Relaxed structures from a DFT study of an O vacancy near the interface of monoclinic HfO2(001) on amorphous SiO2

They can include metastable forms and reference structures, such as a clean host or a free molecule. Learned potentials proposed many of the starting structures, and made any amorphous part.

A reaction's end (H2Hf50O177Si39), relaxed in HSE06:
268
Lattice="11.4649 0 0 0.1224 11.5557 0 0 0 26.6217" pbc="T T T"
O 10.493 1.838 0.105
O 0.518 4.087 0.058
O 2.875 8.65 0.097
O 7.931 8.837 0.116
O 3.443 11.327 0.082
O 1.173 6.742 0.211
O 6.149 4.16 0.309
O 2.778 2.303 0.512
O 9.626 5.311 0.531
O 0.583 9.313 0.515
O 7.438 0.228 0.694
Hf 5.658 11.392 0.716
O 5.46 6.986 0.812
Hf 3.543 6.798 0.965
Hf 9.995 9.025 0.971
Hf 0.783 2.24 1.221
Hf 7.743 4.504 1.254
Hf 9.119 0.806 1.413
Hf 4.715 3.209 1.39
Hf 0.124 5.594 1.586
Hf 2.42 10.107 1.562
Hf 6.812 8.011 1.698
O 1.19 0.322 1.774
O 8.296 2.699 1.806
O 3.599 4.915 1.758
O 5.803 9.701 1.884
O 10.623 7.362 2.01
O 5.477 1.474 2.377
O 10.125 10.701 2.398
O 0.904 3.786 2.544
O 7.745 6.173 2.491
O 3.288 8.368 2.581
O 10.819 1.76 2.733
O 8.616 8.681 2.725
O 6.296 4.04 2.829
O 1.667 6.28 2.823
O 3.876 10.981 2.75
O 3.538 2.881 3.216
O 10.328 5.127 3.237
O 8.213 0.614 3.329
O 1.246 9.754 3.272
Hf 0.208 0.014 3.647
O 5.929 7.612 3.553
Hf 7.132 2.3 3.685
Hf 2.613 4.626 3.697
Hf 9.482 6.972 3.704
Hf 4.846 9.345 3.832
Hf 3.961 1.061 4.009
Hf 1.746 7.946 4.119
Hf 8.676 10.319 4.088
Hf 10.857 3.354 4.154
Hf 6.317 5.695 4.188
O 6.659 10.207 4.318
O 1.913 0.837 4.383
O 8.847 3.066 4.497
O 4.325 5.407 4.482
O 11.204 7.57 4.572
O 5.865 1.311 5.049
O 1.292 3.636 5.101
O 8.226 5.92 5.139
O 3.564 8.211 5.136
O 10.553 10.552 5.051
O 11.136 1.463 5.336
O 4.241 10.884 5.29
O 6.596 3.777 5.386
O 2.056 6.055 5.418
O 8.915 8.386 5.386
O 3.585 2.087 5.885
O 1.367 8.977 5.934
O 10.492 4.367 5.97
H 5.446 9.155 5.954
O 8.271 11.197 5.973
O 5.972 6.609 6.079
Hf 6.22 10.918 6.208
Hf 1.597 1.726 6.271
Hf 8.482 4.026 6.335
Hf 10.866 8.622 6.338
Hf 3.922 6.349 6.372
Hf 9.895 0.393 6.705
Hf 5.311 2.733 6.712
Hf 3.184 9.642 6.711
Hf 0.771 5.053 6.782
Hf 7.748 7.281 6.793
O 2.173 11.439 7.041
O 8.944 2.199 7.108
O 4.372 4.532 7.147
O 11.306 6.847 7.235
H 6.95 9.157 7.273
O 6.182 1.025 7.655
O 1.648 3.346 7.712
O 10.882 10.262 7.652
O 8.574 5.641 7.764
O 4.031 7.928 7.779
O 0.109 1.27 7.937
O 4.881 10.448 7.928
O 7.027 3.616 7.992
O 2.445 5.91 8.04
O 9.346 8.178 8.035
O 8.846 0.076 8.534
O 4.274 2.419 8.536
O 2.058 9.293 8.493
O 11.157 4.698 8.624
O 6.688 7.052 8.657
Hf 7.904 1.85 8.888
Hf 1.112 11.093 8.851
Hf 3.322 4.198 8.964
Hf 5.646 8.768 9.001
Hf 10.246 6.501 9.069
Hf 4.721 0.584 9.271
Hf 0.162 2.875 9.361
Hf 7.097 5.192 9.434
Hf 2.493 7.548 9.444
Hf 9.386 9.821 9.355
O 2.729 0.231 9.659
O 7.383 9.535 9.705
O 9.633 2.435 9.851
O 5.098 4.89 9.857
O 0.536 7.099 9.917
O 11.269 10.117 10.195
O 6.595 0.825 10.253
O 2.022 3.168 10.301
O 8.96 5.367 10.387
O 4.439 7.729 10.397
O 0.479 0.977 10.532
O 7.333 3.282 10.523
O 5.135 10.213 10.528
O 2.842 5.589 10.639
O 9.701 7.899 10.732
O 4.33 1.611 11.052
O 2.12 8.82 11.108
O 8.977 10.923 11.139
O 11.254 3.851 11.248
Hf 2.332 1.199 11.508
O 6.716 6.105 11.507
Hf 9.221 3.611 11.574
Hf 4.711 5.896 11.637
Hf 7.066 10.447 11.602
Hf 0.121 8.238 11.71
Hf 6.135 2.186 11.79
Hf 10.767 11.518 11.818
Hf 3.849 9.459 11.918
Hf 1.554 4.574 12.026
Hf 8.416 7.014 12.381
O 7.513 8.736 12.352
O 3.032 11.139 12.351
O 5.012 3.845 12.488
O 1.464 6.854 12.571
O 11.024 9.825 12.705
O 9.639 1.635 12.782
O 2.546 2.874 12.836
O 7.21 0.658 12.873
O 7.62 3.057 13.031
O 4.006 7.683 12.996
O 0.693 0.637 13.14
O 9.348 4.934 13.075
O 5.465 10.495 13.092
O 10.486 7.056 13.175
O 3.283 5.367 13.275
Si 3.997 3.093 13.54
O 4.784 1.588 13.59
Si 8.255 1.692 13.637
O 0.468 4.76 13.645
Si 2.715 6.861 13.589
Si 10.585 5.565 13.932
Si 5.037 0.045 14.235
O 1.609 9.807 14.261
O 8.073 6.923 14.36
Si 0.828 11.267 14.455
O 3.893 3.494 15.054
O 2.304 7.393 15.063
O 3.929 11.045 15.077
O 10.79 11.005 15.053
O 8.203 1.674 15.26
O 6.14 0.252 15.382
O 10.406 5.36 15.531
Si 1.617 8.787 15.533
O 8.971 9.095 15.555
O 1.514 0.394 15.704
Si 8.231 7.651 15.77
O 11.538 8.636 15.955
Si 10.357 9.761 16.008
Si 6.895 1.387 16.229
Si 2.899 11.118 16.299
O 6.006 2.742 16.429
O 6.777 7.854 16.421
Si 4.608 3.577 16.486
O 2.457 9.589 16.674
O 4.765 5.155 16.767
O 9.034 6.873 16.973
Si 10.257 5.828 17.069
O 3.539 2.962 17.514
O 10.238 10.312 17.503
O 3.402 0.319 17.566
O 0.157 6.543 17.561
O 4.578 7.705 17.649
O 7.207 0.777 17.69
Si 6.086 8.314 17.787
Si 4.201 6.147 17.923
O 6.32 9.9 17.876
O 2.623 5.995 18.126
O 10.017 4.667 18.216
Si 3.076 1.689 18.373
O 1.503 1.716 18.696
Si 7.035 11.085 18.712
Si 1.2 6.361 18.772
Si 10.068 10.586 19.07
O 4.98 5.656 19.246
O 6.65 7.693 19.187
O 10.745 0.377 19.436
O 8.472 10.695 19.367
O 1.319 7.713 19.627
O 3.976 1.725 19.695
Si 10.709 4.375 19.688
O 0.651 5.176 19.722
Si 0.388 1.468 19.848
O 10.75 9.39 19.925
O 5.957 11.398 19.87
O 11.02 2.831 19.997
Si 6.136 6.431 20.054
O 7.375 5.453 20.324
Si 0.727 8.915 20.499
O 1.824 10.118 20.455
Si 4.823 0.788 20.69
O 9.787 4.861 20.926
O 1.188 0.994 21.196
O 5.831 1.721 21.523
O 5.448 6.824 21.476
Si 8.322 5.017 21.556
Si 2.201 11.232 21.584
O 3.805 11.541 21.552
O 5.22 4.201 21.993
O 0.55 8.478 22.052
O 7.743 3.601 22.153
Si 6.243 3.007 22.382
Si 5.026 5.706 22.567
O 8.289 6.201 22.685
O 1.716 10.606 23.018
O 3.538 5.829 23.116
Si 0.745 9.334 23.41
O 5.999 5.849 23.849
O 6.057 2.483 23.911
O 10.774 9.818 23.947
Si 7.391 6.619 23.986
O 10.13 0.702 24.333
O 7.11 8.179 24.259
O 11.236 2.987 24.419
O 1.709 4.684 24.379
O 8.277 10.414 24.502
O 3.531 1.441 24.59
Si 3.219 5.182 24.576
O 1.332 8.415 24.6
O 10.705 5.5 24.764
Si 9.805 10.767 24.801
Si 4.808 2.435 24.914
O 4.14 3.895 24.945
Si 0.328 4.36 25.071
Si 11.091 1.615 25.209
O 8.144 6.034 25.298
Si 7.269 9.421 25.306
O 1.128 1.083 25.672
O 3.454 6.23 25.721
O 5.945 10.21 25.732
Si 9.679 6.217 25.779
Si 2.763 1.101 25.978
O 10.137 7.723 26.011
Si 1.377 8.224 26.199
O 5.206 1.829 26.382
O 9.966 10.767 26.417

A reaction's end (H2Hf50O177Si39), relaxed in HSE06:
268
Lattice="11.4649 0 0 0.1224 11.5557 0 0 0 26.6217" pbc="T T T"
O 0.52 4.067 0.05
O 10.486 1.817 0.107
O 2.866 8.634 0.088
O 7.936 8.826 0.11
O 3.444 11.313 0.093
O 1.17 6.726 0.208
O 6.147 4.144 0.308
O 2.772 2.286 0.515
O 9.629 5.282 0.522
O 0.579 9.297 0.511
O 7.445 0.25 0.626
O 5.44 7.027 0.748
Hf 5.678 11.397 0.692
Hf 3.535 6.777 0.946
Hf 9.99 9.008 0.973
Hf 0.774 2.217 1.22
Hf 7.75 4.471 1.244
Hf 9.113 0.777 1.412
Hf 4.715 3.185 1.394
Hf 0.122 5.572 1.578
Hf 2.397 10.088 1.552
Hf 6.812 7.982 1.677
O 1.183 0.303 1.779
O 8.297 2.669 1.819
O 3.608 4.896 1.758
O 5.874 9.735 1.917
O 10.617 7.339 1.998
O 5.464 1.44 2.373
O 10.114 10.681 2.398
O 0.899 3.762 2.539
O 7.73 6.153 2.454
O 3.274 8.35 2.566
O 10.809 1.733 2.737
O 8.608 8.655 2.726
O 6.29 4.004 2.819
O 1.661 6.258 2.82
O 3.855 10.953 2.774
O 3.541 2.845 3.231
O 10.315 5.102 3.222
O 8.124 0.537 3.298
O 1.237 9.73 3.268
O 5.872 7.564 3.483
Hf 7.126 2.274 3.689
Hf 2.61 4.607 3.693
Hf 9.488 6.955 3.696
Hf 0.323 11.545 3.653
Hf 4.834 9.344 3.757
Hf 3.96 1.035 4.039
Hf 1.754 7.922 4.126
Hf 8.641 10.284 4.113
Hf 10.851 3.34 4.152
Hf 6.294 5.672 4.157
O 1.924 0.789 4.403
O 8.846 3.021 4.5
O 4.307 5.382 4.474
O 6.65 9.976 4.525
O 11.202 7.558 4.559
O 10.526 10.539 5.042
O 5.86 1.29 5.054
O 1.294 3.634 5.096
O 8.212 5.905 5.104
O 3.631 8.239 5.152
O 11.141 1.455 5.334
O 4.355 10.718 5.335
O 6.594 3.763 5.371
O 2.055 6.074 5.41
O 8.918 8.369 5.384
O 3.584 2.042 5.902
O 1.344 8.955 5.909
O 10.489 4.369 5.954
O 5.958 6.569 6.03
O 8.278 11.244 5.966
Hf 1.581 1.738 6.282
Hf 8.475 4.023 6.33
Hf 10.838 8.629 6.339
Hf 3.916 6.37 6.372
Hf 6.276 10.976 6.352
Hf 9.902 0.408 6.723
Hf 5.296 2.766 6.715
Hf 7.724 7.256 6.748
Hf 3.094 9.652 6.729
Hf 0.761 5.069 6.784
H 6.374 8.854 6.853
O 2.104 11.439 7.021
O 8.948 2.216 7.118
O 4.359 4.548 7.136
O 11.288 6.861 7.229
O 10.876 10.273 7.636
O 6.177 1.1 7.662
O 1.644 3.364 7.706
O 8.572 5.648 7.737
O 4.003 7.959 7.762
O 0.099 1.298 7.946
O 4.709 10.508 7.891
O 7.025 3.647 7.982
O 2.439 5.927 8.027
O 9.305 8.205 8.025
H 6.997 10.308 8.006
O 4.27 2.455 8.542
O 1.996 9.305 8.494
O 8.874 0.112 8.564
O 11.155 4.721 8.614
O 6.68 7.085 8.593
Hf 7.907 1.887 8.907
Hf 5.741 8.892 8.895
Hf 1.083 11.113 8.867
Hf 3.325 4.228 8.968
Hf 10.248 6.53 9.076
Hf 4.714 0.606 9.276
Hf 0.162 2.907 9.37
Hf 7.104 5.238 9.412
Hf 2.519 7.574 9.435
Hf 9.342 9.839 9.381
O 2.708 0.272 9.644
O 5.107 4.944 9.838
O 9.637 2.466 9.86
O 0.543 7.115 9.909
O 7.446 9.307 9.95
O 6.604 0.862 10.245
O 11.232 10.139 10.186
O 2.024 3.205 10.298
O 8.965 5.372 10.349
O 4.46 7.8 10.366
O 0.471 1.002 10.542
O 7.328 3.324 10.516
O 5.186 10.276 10.484
O 2.854 5.631 10.627
O 9.723 7.892 10.759
O 4.326 1.634 11.047
O 2.122 8.846 11.088
O 8.965 10.97 11.149
O 11.26 3.889 11.246
Hf 2.33 1.226 11.51
O 6.736 6.188 11.501
Hf 9.218 3.652 11.568
Hf 4.732 5.961 11.61
Hf 0.129 8.255 11.709
Hf 7.091 10.427 11.67
Hf 6.138 2.206 11.781
Hf 10.763 11.547 11.827
Hf 3.868 9.482 11.852
Hf 1.562 4.614 12.022
O 3.021 11.148 12.309
Hf 8.426 7.068 12.441
O 5.025 3.883 12.463
O 1.477 6.879 12.564
O 7.625 8.825 12.585
O 11.039 9.849 12.695
O 9.643 1.66 12.791
O 2.555 2.913 12.829
O 7.206 0.687 12.884
O 7.629 3.087 13.02
O 4.015 7.73 12.967
O 9.368 4.972 13.061
O 5.441 10.523 13.084
O 0.692 0.658 13.157
O 10.502 7.095 13.219
O 3.311 5.408 13.259
Si 4.01 3.143 13.522
O 4.795 1.631 13.574
Si 8.256 1.722 13.636
O 0.484 4.792 13.647
Si 2.735 6.898 13.575
Si 10.597 5.589 13.943
Si 5.028 0.086 14.221
O 1.608 9.829 14.264
O 8.082 6.866 14.409
Si 0.811 11.276 14.464
O 3.907 3.532 15.042
O 10.77 10.993 15.047
O 2.33 7.418 15.052
O 3.895 11.137 15.053
O 8.196 1.7 15.259
O 6.131 0.266 15.374
O 10.408 5.348 15.537
Si 1.641 8.808 15.533
O 8.99 9.054 15.584
O 1.471 0.396 15.736
Si 8.238 7.619 15.806
O 0.105 8.649 15.983
Si 10.366 9.751 16.018
Si 6.89 1.399 16.223
Si 2.89 11.15 16.298
O 6 2.751 16.433
O 6.782 7.837 16.446
Si 4.608 3.594 16.482
O 2.499 9.606 16.662
O 4.774 5.169 16.776
O 9.033 6.84 17.012
Si 10.263 5.802 17.08
O 3.532 2.978 17.505
O 10.239 10.32 17.507
O 3.397 0.339 17.57
O 0.162 6.522 17.562
O 7.208 0.783 17.681
O 4.579 7.714 17.669
Si 6.089 8.317 17.802
Si 4.205 6.154 17.934
O 6.331 9.902 17.873
O 2.628 5.994 18.136
O 10.033 4.638 18.226
Si 3.077 1.71 18.375
O 1.506 1.739 18.711
Si 7.039 11.094 18.705
Si 1.202 6.354 18.776
Si 10.069 10.595 19.072
O 6.65 7.704 19.208
O 4.983 5.661 19.258
O 10.754 0.381 19.438
O 8.473 10.712 19.37
O 1.311 7.712 19.621
O 3.98 1.742 19.695
Si 10.717 4.367 19.702
O 0.658 5.172 19.733
Si 0.394 1.47 19.86
O 10.746 9.396 19.93
O 5.953 11.402 19.856
O 11.024 2.828 20.034
Si 6.14 6.434 20.064
O 7.377 5.452 20.329
Si 0.723 8.913 20.495
O 1.824 10.111 20.454
Si 4.822 0.79 20.681
O 9.79 4.864 20.933
O 1.193 0.986 21.204
O 5.835 1.71 21.523
O 5.455 6.819 21.491
O 3.807 11.537 21.543
Si 8.323 5.01 21.558
Si 2.205 11.222 21.583
O 5.223 4.19 21.991
O 0.547 8.469 22.047
O 7.746 3.591 22.153
Si 6.246 2.997 22.38
Si 5.026 5.693 22.569
O 8.286 6.186 22.695
O 1.721 10.591 23.018
O 3.533 5.812 23.106
Si 0.745 9.321 23.405
O 6.055 2.471 23.91
O 5.991 5.829 23.858
O 10.774 9.804 23.945
Si 7.384 6.599 23.992
O 10.124 0.684 24.333
O 7.105 8.16 24.258
O 11.226 2.966 24.418
O 1.697 4.66 24.359
O 8.273 10.396 24.496
O 3.527 1.419 24.592
Si 3.205 5.159 24.559
O 1.326 8.396 24.594
O 10.7 5.481 24.758
Si 9.801 10.749 24.799
Si 4.801 2.42 24.906
O 4.128 3.875 24.934
Si 0.321 4.34 25.063
Si 11.085 1.595 25.21
O 8.137 6.018 25.306
Si 7.268 9.402 25.3
O 1.123 1.065 25.678
O 3.432 6.202 25.71
O 5.94 10.184 25.732
Si 9.677 6.198 25.775
Si 2.76 1.083 25.982
O 10.137 7.703 26.009
Si 1.368 8.205 26.191
O 5.201 1.818 26.377
O 9.964 10.746 26.416
